Relaxed structures from a DFT study of gaseous Mn(CO)4; name: tetracarbonylmanganese

They can include metastable forms and fragments. An ion may have rearranged or come apart. Learned potentials proposed many of the starting structures.

The neutral form of Mn(CO)4 (4 C, 1 Mn and 4 O atoms, doublet), relaxed in ωB97X-D3(BJ):
9
pbc="F F F"
Mn 0 0.001 -0.001
C 0.8 -1.276 -1.102
O 1.296 -2.056 -1.767
C -0.754 1.271 1.138
O -1.206 2.046 1.84
C 0.81 1.362 -0.987
O 1.296 2.194 -1.595
C -0.856 -1.357 0.95
O -1.386 -2.185 1.524

The cation of Mn(CO)4 (4 C, 1 Mn and 4 O atoms, charge +1, quintet), relaxed in ωB97X-D3(BJ):
9
pbc="F F F"
Mn 0.001 0.002 -0.002
C -1.036 -1.735 0.558
O -1.669 -2.615 0.84
C -0.49 0.141 -2.04
O -0.705 0.135 -3.138
C 2.084 0.269 -0.049
O 3.179 0.498 -0.102
C -0.556 1.328 1.528
O -0.808 1.977 2.405

The anion of Mn(CO)4 (4 C, 1 Mn and 4 O atoms, charge -1, triplet), relaxed in ωB97X-D3(BJ):
9
pbc="F F F"
Mn -0.314 0.167 0.338
C -1.132 1.559 -0.527
O -1.605 2.424 -1.137
C -0.009 -0.953 1.755
O 0.239 -1.699 2.608
C 1.378 0.591 -0.027
O 2.481 0.841 -0.293
C -0.482 -1.066 -0.937
O -0.555 -1.863 -1.78
